Relaxed structures from a DFT study of the etch step (*NH)2(*O)Si(OH) + HF(g) + HF(g) → (*NH)(*O)SiF(OH) + *NH2 + HF(g) (HF breaking the Si-N back bond, with a second HF as the proton's relay) on amorphous Si2N2O with 1.7 NH2, 3.4 OH and 3.4 NH per nm²

They can include metastable forms, forms that only their symmetry keeps from distorting, and reference structures, such as a clean host or a free molecule. Many lattices were held, and may come from another functional. Learned potentials proposed many of the starting structures, and made any amorphous part.

A slab (2 F, 26 H, 38 N, 18 O and 35 Si atoms), relaxed in r2SCAN+rVV10 with the first 43 atoms held:
119
Lattice="10.922 0 0 0.0679 10.7905 0 0 0 27.5" pbc="T T F"
H 0.708 9.594 6
H 10.115 7.177 6.79
N 0.896 10.101 6.853
H 7.609 5.787 6.981
H 4.85 7.588 7.139
H 3.106 3.447 7.18
H 0.412 4.178 7.151
H 6.426 8.573 7.28
H 3.903 5.499 7.486
H 7.761 3.693 7.649
O 9.733 1.228 7.785
H 4.053 0.94 7.923
N 7.094 8.241 7.956
Si 10.594 10.637 7.956
N 2.712 3.195 8.079
Si 4.576 6.609 8.206
Si 7.427 6.565 8.23
Si 10.137 7.73 8.165
N 9.49 9.339 8.226
N 7.232 0.273 8.261
Si 1.631 9.395 8.302
H 3.095 9.39 8.338
N 7.762 3.069 8.437
Si 1.142 3.917 8.402
H 6.286 0.528 8.525
Si 8.35 1.501 8.583
N 0.922 7.84 8.628
Si 3.59 1.934 8.909
Si 7.85 9.495 8.861
N 6.018 6.035 9.082
N 8.939 6.819 9.06
N 0.775 10.541 9.269
N 3.588 7.161 9.469
O 0.424 2.97 9.571
N 1.164 5.246 9.554
Si 1.85 6.815 9.665
O 4.874 2.335 9.835
O 2.588 1.441 10.069
Si 8.107 3.356 10.133
N 8.503 1.684 10.305
N 9.365 4.446 10.44
Si 9.002 6.091 10.548
Si 0.161 4.258 10.594
Si 1.457 0.44 10.608
N 7.649 9.661 10.606
Si 6.164 5.466 10.729
N 6.689 3.829 10.952
Si 3.831 7.168 11.188
Si 7.764 0.539 11.253
Si 5.571 2.567 11.283
O 10.337 6.6 11.299
N 2.099 7.251 11.348
O 2.448 10.033 11.268
N 7.523 6.31 11.388
O 4.793 5.884 11.495
N 0.421 1.039 11.883
N 6.268 1.114 11.967
O 4.389 8.363 12.139
Si 1.803 8.778 12.065
N 0.133 9.106 12.065
O 4.579 3.367 12.264
N 0.409 4.017 12.34
Si 7.952 9.211 12.311
N 8.793 10.727 12.531
Si 10.417 7.645 12.554
Si 10.458 10.607 12.675
Si 0.825 2.407 12.868
Si 7.996 6.422 13.035
N 8.819 7.921 12.965
N 2.445 2.22 13.31
Si 5.914 0.174 13.438
N 6.619 9.333 13.393
Si 3.675 3.36 13.57
Si 10.716 5.092 13.705
N 0.348 6.751 13.717
N 2.307 8.677 13.713
Si 3.983 8.972 13.654
N 4.301 10.679 13.72
N 8.966 5.165 13.768
O 3.155 4.81 14.052
O 0.014 2.145 14.297
N 6.851 6.466 14.279
O 10.71 10.467 14.3
Si 3.247 1.118 14.39
O 6.58 0.969 14.716
O 6.744 3.696 14.709
Si 6.446 8.111 14.697
N 4.366 2.414 14.846
Si 1.378 7.679 14.783
Si 7.634 5.042 14.968
N 4.777 8.232 14.958
Si 0.346 0.839 15.236
N 0.583 4.589 15.191
Si 6.022 2.373 15.337
H 0.423 3.601 15.373
Si 2.285 5.019 15.436
H 4.255 7.493 15.426
N 2.036 0.637 15.5
H 10.729 9.036 15.565
N 2.355 6.671 15.766
O 0.529 8.497 15.911
O 7.419 8.49 15.955
H 7.533 9.431 16.127
H 2.314 10.646 16.115
H 3.403 3.364 16.354
H 10.952 5.193 16.463
O 10.442 0.894 16.625
O 2.828 4.094 16.648
N 7.956 5.124 16.611
H 2.26 6.9 16.76
N 6.322 2.341 17.007
H 8.555 5.847 16.986
H 8.076 4.256 17.116
H 10.92 1.081 17.436
F 10.692 5.543 17.386
H 6.279 1.467 17.51
H 6.023 3.108 17.592
H 0.837 6.38 18.185
F 1.582 6.848 18.546

A slab (2 F, 26 H, 38 N, 18 O and 35 Si atoms), relaxed in r2SCAN+rVV10 with the first 43 atoms held:
119
Lattice="10.922 0 0 0.0679 10.7905 0 0 0 27.5" pbc="T T F"
H 0.708 9.594 6
H 10.115 7.177 6.79
N 0.896 10.101 6.853
H 7.609 5.787 6.981
H 4.85 7.588 7.139
H 3.106 3.447 7.18
H 0.412 4.178 7.151
H 6.426 8.573 7.28
H 3.903 5.499 7.486
H 7.761 3.693 7.649
O 9.733 1.228 7.785
H 4.053 0.94 7.923
N 7.094 8.241 7.956
Si 10.594 10.637 7.956
N 2.712 3.195 8.079
Si 4.576 6.609 8.206
Si 7.427 6.565 8.23
Si 10.137 7.73 8.165
N 9.49 9.339 8.226
N 7.232 0.273 8.261
Si 1.631 9.395 8.302
H 3.095 9.39 8.338
N 7.762 3.069 8.437
Si 1.142 3.917 8.402
H 6.286 0.528 8.525
Si 8.35 1.501 8.583
N 0.922 7.84 8.628
Si 3.59 1.934 8.909
Si 7.85 9.495 8.861
N 6.018 6.035 9.082
N 8.939 6.819 9.06
N 0.775 10.541 9.269
N 3.588 7.161 9.469
O 0.424 2.97 9.571
N 1.164 5.246 9.554
Si 1.85 6.815 9.665
O 4.874 2.335 9.835
O 2.588 1.441 10.069
Si 8.107 3.356 10.133
N 8.503 1.684 10.305
N 9.365 4.446 10.44
Si 9.002 6.091 10.548
Si 0.161 4.258 10.594
Si 1.457 0.439 10.607
N 7.651 9.663 10.609
Si 6.163 5.466 10.728
N 6.688 3.83 10.952
Si 3.831 7.174 11.19
Si 7.765 0.541 11.258
Si 5.571 2.567 11.284
O 10.335 6.594 11.307
N 2.098 7.25 11.348
O 2.445 10.034 11.276
N 7.522 6.311 11.382
O 4.796 5.891 11.497
N 0.418 1.042 11.875
N 6.263 1.112 11.965
Si 1.802 8.775 12.069
N 0.131 9.106 12.061
O 4.376 8.368 12.152
O 4.576 3.371 12.261
N 0.415 4.018 12.34
Si 7.947 9.217 12.318
N 8.796 10.728 12.538
Si 10.408 7.653 12.552
Si 10.464 10.609 12.682
Si 0.827 2.396 12.865
Si 7.987 6.423 13.029
N 8.812 7.922 12.965
N 2.444 2.223 13.317
Si 5.907 0.179 13.445
N 6.612 9.336 13.398
Si 3.681 3.356 13.572
Si 10.694 5.103 13.654
N 0.337 6.749 13.716
N 2.299 8.665 13.722
Si 3.972 8.979 13.67
N 4.292 10.687 13.739
N 8.959 5.165 13.756
O 3.145 4.814 14.048
O 10.924 2.158 14.287
N 6.835 6.465 14.263
O 10.764 10.469 14.29
Si 3.24 1.127 14.423
O 6.59 0.98 14.702
O 6.768 3.685 14.694
Si 6.44 8.108 14.698
Si 1.351 7.688 14.789
N 4.369 2.43 14.856
Si 7.618 5.05 14.972
N 4.772 8.236 14.968
H 0.46 3.536 15.236
N 0.587 4.553 15.162
Si 0.313 0.86 15.27
Si 6.026 2.373 15.348
Si 2.325 5.021 15.448
N 2.016 0.699 15.53
H 4.261 7.513 15.466
H 10.715 9.055 15.608
N 2.301 6.663 15.798
O 0.498 8.477 15.925
O 7.414 8.445 15.963
H 0.129 4.931 16.08
H 7.459 9.363 16.25
H 2.247 0.107 16.322
H 3.394 3.343 16.395
O 10.403 0.875 16.626
N 7.92 5.208 16.61
O 2.855 4.111 16.661
H 2.109 6.861 16.778
H 8.341 6.066 16.944
N 6.211 2.273 17.027
H 10.19 1.73 17.088
H 8.303 4.41 17.11
H 6.988 1.741 17.396
F 10.788 5.141 17.498
H 6.086 3.109 17.583
F 9.731 3.13 17.623
H 10.292 4.121 17.644

A slab (2 F, 26 H, 38 N, 18 O and 35 Si atoms), relaxed in r2SCAN+rVV10 with the first 43 atoms held:
119
Lattice="10.922 0 0 0.0679 10.7905 0 0 0 27.5" pbc="T T F"
H 0.708 9.594 6
H 10.115 7.177 6.79
N 0.896 10.101 6.853
H 7.609 5.787 6.981
H 4.85 7.588 7.139
H 3.106 3.447 7.18
H 0.412 4.178 7.151
H 6.426 8.573 7.28
H 3.903 5.499 7.486
H 7.761 3.693 7.649
O 9.733 1.228 7.785
H 4.053 0.94 7.923
N 7.094 8.241 7.956
Si 10.594 10.637 7.956
N 2.712 3.195 8.079
Si 4.576 6.609 8.206
Si 7.427 6.565 8.23
Si 10.137 7.73 8.165
N 9.49 9.339 8.226
N 7.232 0.273 8.261
Si 1.631 9.395 8.302
H 3.095 9.39 8.338
N 7.762 3.069 8.437
Si 1.142 3.917 8.402
H 6.286 0.528 8.525
Si 8.35 1.501 8.583
N 0.922 7.84 8.628
Si 3.59 1.934 8.909
Si 7.85 9.495 8.861
N 6.018 6.035 9.082
N 8.939 6.819 9.06
N 0.775 10.541 9.269
N 3.588 7.161 9.469
O 0.424 2.97 9.571
N 1.164 5.246 9.554
Si 1.85 6.815 9.665
O 4.874 2.335 9.835
O 2.588 1.441 10.069
Si 8.107 3.356 10.133
N 8.503 1.684 10.305
N 9.365 4.446 10.44
Si 9.002 6.091 10.548
Si 0.161 4.258 10.594
Si 1.457 0.439 10.607
N 7.65 9.661 10.608
Si 6.163 5.466 10.728
N 6.688 3.83 10.951
Si 3.831 7.174 11.191
Si 7.765 0.54 11.256
Si 5.572 2.566 11.284
O 10.336 6.592 11.308
N 2.098 7.249 11.349
O 2.445 10.034 11.275
N 7.523 6.31 11.383
O 4.795 5.89 11.498
N 0.417 1.042 11.873
N 6.262 1.11 11.961
Si 1.801 8.774 12.068
N 0.13 9.105 12.057
O 4.375 8.369 12.152
O 4.578 3.367 12.266
N 0.412 4.017 12.342
Si 7.946 9.216 12.318
N 8.796 10.728 12.536
Si 10.407 7.652 12.552
Si 10.463 10.608 12.679
Si 0.825 2.395 12.864
Si 7.986 6.423 13.03
N 8.811 7.921 12.965
N 2.442 2.223 13.319
Si 5.908 0.181 13.443
N 6.611 9.337 13.398
Si 3.678 3.356 13.573
Si 10.693 5.103 13.659
N 0.336 6.749 13.718
N 2.297 8.667 13.722
Si 3.971 8.982 13.669
N 4.292 10.69 13.738
N 8.957 5.167 13.764
O 3.146 4.816 14.047
O 10.921 2.153 14.287
N 6.83 6.468 14.259
O 10.764 10.464 14.286
Si 3.236 1.126 14.424
O 6.594 0.992 14.691
O 6.767 3.684 14.706
Si 6.437 8.11 14.698
Si 1.349 7.69 14.789
N 4.362 2.432 14.864
Si 7.611 5.055 14.977
N 4.77 8.239 14.968
H 0.484 3.523 15.208
N 0.593 4.545 15.161
Si 0.31 0.853 15.269
Si 6.019 2.371 15.353
Si 2.326 5.024 15.448
N 2.013 0.693 15.529
H 4.257 7.515 15.464
H 10.708 9.051 15.616
N 2.3 6.666 15.797
O 0.497 8.478 15.928
O 7.411 8.443 15.965
H 0.124 4.88 16.095
H 2.244 0.099 16.319
H 7.429 9.353 16.278
H 3.391 3.345 16.38
O 10.405 0.862 16.626
N 7.899 5.232 16.614
O 2.867 4.118 16.66
H 2.124 6.87 16.778
H 8.329 6.086 16.945
N 6.181 2.244 17.033
H 10.138 1.708 17.081
H 8.238 4.431 17.139
H 7.046 1.867 17.401
F 10.75 5.028 17.502
H 5.892 3.025 17.608
F 9.605 3.063 17.63
H 10.206 4.029 17.639

A slab (2 F, 26 H, 38 N, 18 O and 35 Si atoms), relaxed in r2SCAN+rVV10 with the first 43 atoms held:
119
Lattice="10.922 0 0 0.0679 10.7905 0 0 0 27.5" pbc="T T F"
H 0.708 9.594 6
H 10.115 7.177 6.79
N 0.896 10.101 6.853
H 7.609 5.787 6.981
H 4.85 7.588 7.139
H 3.106 3.447 7.18
H 0.412 4.178 7.151
H 6.426 8.573 7.28
H 3.903 5.499 7.486
H 7.761 3.693 7.649
O 9.733 1.228 7.785
H 4.053 0.94 7.923
N 7.094 8.241 7.956
Si 10.594 10.637 7.956
N 2.712 3.195 8.079
Si 4.576 6.609 8.206
Si 7.427 6.565 8.23
Si 10.137 7.73 8.165
N 9.49 9.339 8.226
N 7.232 0.273 8.261
Si 1.631 9.395 8.302
H 3.095 9.39 8.338
N 7.762 3.069 8.437
Si 1.142 3.917 8.402
H 6.286 0.528 8.525
Si 8.35 1.501 8.583
N 0.922 7.84 8.628
Si 3.59 1.934 8.909
Si 7.85 9.495 8.861
N 6.018 6.035 9.082
N 8.939 6.819 9.06
N 0.775 10.541 9.269
N 3.588 7.161 9.469
O 0.424 2.97 9.571
N 1.164 5.246 9.554
Si 1.85 6.815 9.665
O 4.874 2.335 9.835
O 2.588 1.441 10.069
Si 8.107 3.356 10.133
N 8.503 1.684 10.305
N 9.365 4.446 10.44
Si 9.002 6.091 10.548
Si 0.161 4.258 10.594
Si 1.461 0.433 10.605
N 7.649 9.665 10.609
Si 6.162 5.467 10.727
N 6.683 3.832 10.956
Si 3.837 7.173 11.182
Si 7.759 0.548 11.261
Si 5.538 2.594 11.311
O 10.343 6.589 11.302
N 2.104 7.251 11.345
O 2.456 10.031 11.266
N 7.521 6.32 11.378
O 4.797 5.89 11.496
N 0.419 1.025 11.875
N 6.265 1.132 11.983
O 4.412 8.37 12.118
Si 1.818 8.775 12.067
N 0.147 9.101 12.085
O 4.558 3.427 12.301
N 0.44 3.991 12.325
Si 7.966 9.209 12.31
N 8.8 10.727 12.532
Si 10.434 7.637 12.56
Si 10.464 10.602 12.691
Si 0.864 2.374 12.849
Si 8.004 6.421 13.017
N 8.835 7.915 12.961
N 2.482 2.174 13.26
N 6.645 9.322 13.406
Si 5.942 0.17 13.452
Si 3.621 3.399 13.615
Si 10.735 5.081 13.612
Si 4.016 8.953 13.646
N 8.991 5.149 13.692
N 0.378 6.715 13.697
N 2.343 8.647 13.702
N 4.337 10.655 13.729
O 0.059 2.139 14.284
O 2.939 4.708 14.252
N 6.893 6.44 14.292
O 10.726 10.471 14.316
Si 3.28 1.102 14.364
O 6.632 0.96 14.722
O 6.817 3.676 14.749
Si 6.468 8.087 14.701
N 4.407 2.399 14.807
Si 1.442 7.615 14.76
Si 7.72 5.016 14.94
N 4.798 8.185 14.94
H 0.302 3.509 15.247
N 0.443 4.527 15.205
Si 0.376 0.84 15.256
Si 6.045 2.356 15.34
H 4.266 7.434 15.384
N 2.069 0.638 15.475
H 10.827 9.045 15.484
Si 2.18 4.951 15.84
N 2.411 6.656 15.796
H 10.717 4.905 15.908
O 0.551 8.431 15.862
O 7.427 8.445 15.977
H 3.594 3.25 16.113
H 7.574 9.38 16.154
H 2.371 10.754 16.197
N 8.328 5.1 16.512
O 10.491 0.912 16.639
O 3.022 3.823 16.665
H 2.23 7.02 16.731
H 8.513 5.999 16.938
N 6.26 2.319 17.025
H 8.064 4.395 17.187
H 10.763 1.592 17.283
F 1.278 5.151 17.384
H 6.536 1.46 17.476
H 5.651 2.858 17.624
H 0.722 3.889 17.916
F 0.22 3.086 18.137

A slab (2 F, 26 H, 38 N, 18 O and 35 Si atoms), relaxed in r2SCAN+rVV10 with the first 43 atoms held:
119
Lattice="10.922 0 0 0.0679 10.7905 0 0 0 27.5" pbc="T T F"
H 0.708 9.594 6
H 10.115 7.177 6.79
N 0.896 10.101 6.853
H 7.609 5.787 6.981
H 4.85 7.588 7.139
H 3.106 3.447 7.18
H 0.412 4.178 7.151
H 6.426 8.573 7.28
H 3.903 5.499 7.486
H 7.761 3.693 7.649
O 9.733 1.228 7.785
H 4.053 0.94 7.923
N 7.094 8.241 7.956
Si 10.594 10.637 7.956
N 2.712 3.195 8.079
Si 4.576 6.609 8.206
Si 7.427 6.565 8.23
Si 10.137 7.73 8.165
N 9.49 9.339 8.226
N 7.232 0.273 8.261
Si 1.631 9.395 8.302
H 3.095 9.39 8.338
N 7.762 3.069 8.437
Si 1.142 3.917 8.402
H 6.286 0.528 8.525
Si 8.35 1.501 8.583
N 0.922 7.84 8.628
Si 3.59 1.934 8.909
Si 7.85 9.495 8.861
N 6.018 6.035 9.082
N 8.939 6.819 9.06
N 0.775 10.541 9.269
N 3.588 7.161 9.469
O 0.424 2.97 9.571
N 1.164 5.246 9.554
Si 1.85 6.815 9.665
O 4.874 2.335 9.835
O 2.588 1.441 10.069
Si 8.107 3.356 10.133
N 8.503 1.684 10.305
N 9.365 4.446 10.44
Si 9.002 6.091 10.548
Si 0.161 4.258 10.594
Si 1.465 0.428 10.613
N 7.655 9.671 10.613
Si 6.158 5.464 10.718
N 6.689 3.832 10.951
Si 3.835 7.164 11.189
Si 7.775 0.547 11.267
Si 5.57 2.572 11.285
N 7.504 6.337 11.349
O 10.333 6.603 11.303
O 2.447 10.011 11.277
N 2.104 7.237 11.351
O 4.791 5.875 11.491
N 0.445 1.018 11.902
N 6.28 1.13 11.988
Si 1.807 8.754 12.08
N 0.141 9.083 12.11
O 4.407 8.346 12.155
O 4.569 3.377 12.251
N 0.393 4.005 12.338
Si 7.963 9.222 12.316
N 8.812 10.731 12.541
Si 10.415 7.618 12.584
Si 10.475 10.594 12.706
Si 0.827 2.408 12.871
Si 7.953 6.44 12.99
N 8.811 7.919 12.966
N 2.446 2.269 13.32
N 6.632 9.35 13.407
Si 5.915 0.191 13.458
Si 3.697 3.377 13.583
Si 10.647 5.039 13.694
N 8.902 5.163 13.654
N 0.34 6.688 13.732
N 2.332 8.607 13.727
Si 3.994 8.977 13.66
N 4.29 10.69 13.701
O 3.348 4.855 14.15
O 10.915 2.12 14.267
N 6.819 6.475 14.251
O 10.719 10.433 14.34
Si 3.248 1.14 14.377
O 6.878 3.65 14.749
Si 6.465 8.122 14.698
O 6.58 0.97 14.756
N 4.394 2.404 14.813
Si 1.419 7.564 14.773
Si 7.658 5.074 14.921
N 4.81 8.308 14.994
Si 0.339 0.85 15.236
N 0.244 4.508 15.234
Si 6.013 2.397 15.336
N 2.036 0.648 15.48
H 10.818 3.635 15.591
H 4.314 7.649 15.579
H 10.852 9.002 15.555
Si 3.293 5.216 15.735
H 0.15 5.241 15.926
N 2.4 6.637 15.851
O 0.583 8.388 15.92
O 7.456 8.434 15.967
H 2.307 10.64 16.075
H 7.588 9.365 16.175
O 4.736 5.404 16.441
N 8.064 5.318 16.548
O 10.456 0.905 16.636
F 2.638 4.017 16.612
H 5.178 4.618 16.814
H 8.213 6.282 16.825
H 2.276 6.992 16.794
N 6.039 2.616 17.034
H 8.71 4.702 17.021
H 10.827 1.503 17.301
H 1.366 3.45 17.405
H 6.917 2.816 17.493
H 5.474 2.009 17.612
F 0.635 3.129 17.911

A slab (2 F, 26 H, 38 N, 18 O and 35 Si atoms), relaxed in r2SCAN+rVV10 with the first 43 atoms held:
119
Lattice="10.922 0 0 0.0679 10.7905 0 0 0 27.5" pbc="T T F"
H 0.708 9.594 6
H 10.115 7.177 6.79
N 0.896 10.101 6.853
H 7.609 5.787 6.981
H 4.85 7.588 7.139
H 3.106 3.447 7.18
H 0.412 4.178 7.151
H 6.426 8.573 7.28
H 3.903 5.499 7.486
H 7.761 3.693 7.649
O 9.733 1.228 7.785
H 4.053 0.94 7.923
N 7.094 8.241 7.956
Si 10.594 10.637 7.956
N 2.712 3.195 8.079
Si 4.576 6.609 8.206
Si 7.427 6.565 8.23
Si 10.137 7.73 8.165
N 9.49 9.339 8.226
N 7.232 0.273 8.261
Si 1.631 9.395 8.302
H 3.095 9.39 8.338
N 7.762 3.069 8.437
Si 1.142 3.917 8.402
H 6.286 0.528 8.525
Si 8.35 1.501 8.583
N 0.922 7.84 8.628
Si 3.59 1.934 8.909
Si 7.85 9.495 8.861
N 6.018 6.035 9.082
N 8.939 6.819 9.06
N 0.775 10.541 9.269
N 3.588 7.161 9.469
O 0.424 2.97 9.571
N 1.164 5.246 9.554
Si 1.85 6.815 9.665
O 4.874 2.335 9.835
O 2.588 1.441 10.069
Si 8.107 3.356 10.133
N 8.503 1.684 10.305
N 9.365 4.446 10.44
Si 9.002 6.091 10.548
Si 0.161 4.258 10.594
Si 1.459 0.441 10.605
N 7.658 9.656 10.614
Si 6.168 5.468 10.733
N 6.687 3.829 10.955
Si 3.838 7.174 11.185
Si 7.766 0.536 11.256
Si 5.566 2.567 11.291
O 10.342 6.621 11.269
N 2.105 7.257 11.346
O 2.456 10.039 11.268
N 7.527 6.312 11.401
O 4.797 5.888 11.5
N 0.431 1.039 11.88
N 6.265 1.105 11.965
O 4.397 8.374 12.132
Si 1.818 8.782 12.062
N 0.148 9.11 12.101
O 4.586 3.364 12.293
N 0.424 4.019 12.313
Si 7.958 9.206 12.328
Si 10.431 7.632 12.543
N 8.801 10.727 12.538
Si 10.466 10.62 12.676
Si 0.831 2.421 12.854
Si 8.012 6.417 13.049
N 8.839 7.918 12.98
N 2.445 2.224 13.317
N 6.631 9.329 13.421
Si 5.924 0.176 13.452
Si 3.671 3.374 13.599
Si 10.738 5.048 13.711
N 0.376 6.712 13.676
N 2.33 8.665 13.712
Si 4.01 8.969 13.658
N 4.306 10.682 13.749
N 8.985 5.145 13.752
O 3.164 4.819 14.111
O 10.874 2.163 14.234
N 6.915 6.473 14.336
O 10.729 10.502 14.323
Si 3.244 1.128 14.408
O 6.603 1.01 14.69
Si 1.42 7.613 14.716
O 6.724 3.729 14.763
Si 6.461 8.113 14.755
N 4.359 2.419 14.874
Si 7.699 5.022 14.984
N 4.784 8.207 14.954
N 0.61 4.548 15.143
Si 0.33 0.941 15.237
H 10.979 9.292 15.192
Si 6.016 2.381 15.347
H 4.257 7.49 15.447
N 2.007 0.708 15.52
Si 2.238 4.988 15.484
H 0.237 3.774 15.67
O 0.45 8.537 15.726
N 2.319 6.664 15.803
O 7.266 8.607 16.074
H 2.216 0.08 16.29
H 3.346 3.354 16.434
H 10.447 7.98 16.418
H 8.057 8.143 16.382
N 8.165 5.018 16.594
H 9.548 0.966 16.677
O 10.509 1.023 16.667
O 2.821 4.12 16.72
H 2.092 6.87 16.778
N 6.35 2.282 17.017
H 8.835 5.672 16.97
F 9.706 7.513 17.032
H 8.034 4.19 17.156
H 6.286 1.37 17.449
H 5.97 2.984 17.64
H 10.862 6.916 18.005
F 0.76 6.609 18.359

A slab (2 F, 26 H, 38 N, 18 O and 35 Si atoms), relaxed in r2SCAN+rVV10 with the first 43 atoms held:
119
Lattice="10.922 0 0 0.0679 10.7905 0 0 0 27.5" pbc="T T F"
H 0.708 9.594 6
H 10.115 7.177 6.79
N 0.896 10.101 6.853
H 7.609 5.787 6.981
H 4.85 7.588 7.139
H 3.106 3.447 7.18
H 0.412 4.178 7.151
H 6.426 8.573 7.28
H 3.903 5.499 7.486
H 7.761 3.693 7.649
O 9.733 1.228 7.785
H 4.053 0.94 7.923
N 7.094 8.241 7.956
Si 10.594 10.637 7.956
N 2.712 3.195 8.079
Si 4.576 6.609 8.206
Si 7.427 6.565 8.23
Si 10.137 7.73 8.165
N 9.49 9.339 8.226
N 7.232 0.273 8.261
Si 1.631 9.395 8.302
H 3.095 9.39 8.338
N 7.762 3.069 8.437
Si 1.142 3.917 8.402
H 6.286 0.528 8.525
Si 8.35 1.501 8.583
N 0.922 7.84 8.628
Si 3.59 1.934 8.909
Si 7.85 9.495 8.861
N 6.018 6.035 9.082
N 8.939 6.819 9.06
N 0.775 10.541 9.269
N 3.588 7.161 9.469
O 0.424 2.97 9.571
N 1.164 5.246 9.554
Si 1.85 6.815 9.665
O 4.874 2.335 9.835
O 2.588 1.441 10.069
Si 8.107 3.356 10.133
N 8.503 1.684 10.305
N 9.365 4.446 10.44
Si 9.002 6.091 10.548
Si 0.161 4.258 10.594
Si 1.458 0.442 10.605
N 7.653 9.659 10.614
Si 6.166 5.466 10.732
N 6.686 3.828 10.956
Si 3.838 7.175 11.184
Si 7.761 0.541 11.259
Si 5.556 2.573 11.298
O 10.345 6.614 11.271
N 2.105 7.257 11.347
O 2.458 10.038 11.26
N 7.526 6.311 11.394
O 4.799 5.893 11.5
N 0.435 1.039 11.885
N 6.264 1.114 11.976
O 4.394 8.374 12.132
Si 1.816 8.787 12.055
N 0.145 9.111 12.088
O 4.571 3.385 12.285
N 0.428 4.017 12.317
Si 7.961 9.208 12.324
Si 10.43 7.636 12.537
N 8.801 10.728 12.536
Si 10.466 10.619 12.678
Si 0.843 2.418 12.863
Si 8.012 6.414 13.039
N 8.838 7.914 12.971
N 2.454 2.221 13.329
N 6.638 9.327 13.423
Si 5.932 0.178 13.465
Si 3.693 3.356 13.622
N 8.991 5.149 13.749
Si 10.744 5.055 13.706
N 0.375 6.722 13.678
N 2.321 8.682 13.708
Si 4.007 8.968 13.657
N 4.317 10.669 13.758
O 10.891 2.152 14.248
O 3.202 4.785 14.198
N 6.895 6.453 14.308
O 10.726 10.484 14.321
Si 3.26 1.122 14.418
O 6.642 0.987 14.705
Si 1.407 7.64 14.711
Si 6.463 8.098 14.722
N 4.404 2.376 14.835
O 6.744 3.711 14.776
N 4.785 8.189 14.945
Si 7.7 5.015 14.97
N 0.604 4.56 15.149
Si 0.344 0.91 15.235
H 10.883 9.233 15.287
Si 6.03 2.357 15.353
H 4.268 7.429 15.382
N 2.018 0.682 15.517
Si 2.227 4.998 15.512
H 0.27 3.72 15.596
N 2.323 6.686 15.774
O 0.443 8.512 15.774
O 7.355 8.577 16.006
H 2.234 0.066 16.294
H 7.805 7.894 16.515
N 8.16 5.078 16.585
H 10.624 7.816 16.63
H 9.56 0.937 16.665
O 10.522 0.991 16.668
O 2.77 4.166 16.798
H 2.247 6.948 16.751
H 8.936 5.641 16.905
N 6.343 2.267 17.031
H 7.971 4.28 17.176
F 10.102 7.224 17.316
H 6.339 1.338 17.433
H 5.816 2.89 17.631
H 2.255 4.347 17.596
H 0.219 6.301 17.992
F 0.925 5.769 18.357

A slab (2 F, 26 H, 38 N, 18 O and 35 Si atoms), relaxed in r2SCAN+rVV10 with the first 43 atoms held:
119
Lattice="10.922 0 0 0.0679 10.7905 0 0 0 27.5" pbc="T T F"
H 0.708 9.594 6
H 10.115 7.177 6.79
N 0.896 10.101 6.853
H 7.609 5.787 6.981
H 4.85 7.588 7.139
H 3.106 3.447 7.18
H 0.412 4.178 7.151
H 6.426 8.573 7.28
H 3.903 5.499 7.486
H 7.761 3.693 7.649
O 9.733 1.228 7.785
H 4.053 0.94 7.923
N 7.094 8.241 7.956
Si 10.594 10.637 7.956
N 2.712 3.195 8.079
Si 4.576 6.609 8.206
Si 7.427 6.565 8.23
Si 10.137 7.73 8.165
N 9.49 9.339 8.226
N 7.232 0.273 8.261
Si 1.631 9.395 8.302
H 3.095 9.39 8.338
N 7.762 3.069 8.437
Si 1.142 3.917 8.402
H 6.286 0.528 8.525
Si 8.35 1.501 8.583
N 0.922 7.84 8.628
Si 3.59 1.934 8.909
Si 7.85 9.495 8.861
N 6.018 6.035 9.082
N 8.939 6.819 9.06
N 0.775 10.541 9.269
N 3.588 7.161 9.469
O 0.424 2.97 9.571
N 1.164 5.246 9.554
Si 1.85 6.815 9.665
O 4.874 2.335 9.835
O 2.588 1.441 10.069
Si 8.107 3.356 10.133
N 8.503 1.684 10.305
N 9.365 4.446 10.44
Si 9.002 6.091 10.548
Si 0.161 4.258 10.594
Si 1.458 0.441 10.606
N 7.655 9.663 10.611
Si 6.166 5.467 10.731
N 6.687 3.829 10.955
Si 3.834 7.172 11.185
Si 7.765 0.543 11.262
Si 5.557 2.576 11.296
O 10.343 6.615 11.274
N 2.102 7.256 11.347
O 2.456 10.034 11.261
N 7.526 6.31 11.394
O 4.799 5.892 11.499
N 0.439 1.038 11.891
N 6.267 1.119 11.982
O 4.386 8.368 12.138
Si 1.812 8.784 12.059
N 0.142 9.111 12.092
O 4.571 3.388 12.279
N 0.428 4.019 12.317
Si 7.962 9.205 12.315
Si 10.428 7.636 12.542
N 8.801 10.725 12.539
Si 10.467 10.618 12.688
Si 0.846 2.422 12.865
Si 8.014 6.407 13.039
N 8.833 7.912 12.969
N 2.457 2.227 13.334
N 6.627 9.321 13.396
Si 5.921 0.17 13.453
Si 3.702 3.358 13.622
Si 10.744 5.058 13.711
N 0.373 6.725 13.684
N 2.312 8.681 13.714
Si 3.994 8.966 13.659
N 4.309 10.665 13.749
N 8.991 5.15 13.756
O 10.893 2.154 14.248
O 3.217 4.789 14.193
N 6.887 6.449 14.302
O 10.718 10.484 14.333
Si 3.263 1.123 14.414
O 6.629 0.939 14.731
Si 1.397 7.644 14.727
Si 6.456 8.09 14.695
N 4.427 2.369 14.822
O 6.805 3.679 14.78
N 4.783 8.194 14.949
Si 7.699 5.031 14.987
N 0.619 4.558 15.144
Si 0.348 0.913 15.235
H 10.849 9.195 15.349
Si 6.052 2.346 15.352
H 4.271 7.429 15.382
N 2.023 0.675 15.512
Si 2.241 4.998 15.509
H 0.287 3.722 15.599
N 2.33 6.685 15.774
O 0.445 8.494 15.81
O 7.405 8.489 15.969
H 7.413 9.428 16.182
H 2.235 0.034 16.269
N 8.105 5.145 16.611
O 10.535 1.027 16.672
H 9.577 1.119 16.676
O 2.791 4.158 16.783
H 2.28 6.948 16.752
H 10.684 7.738 16.78
N 6.388 2.278 17.027
H 8.668 5.91 16.961
H 8.186 4.311 17.173
H 6.109 1.439 17.518
F 10.279 7.147 17.495
H 6.093 3.08 17.572
H 2.3 4.361 17.592
H 0.377 6.188 18.105
F 1.076 5.639 18.464
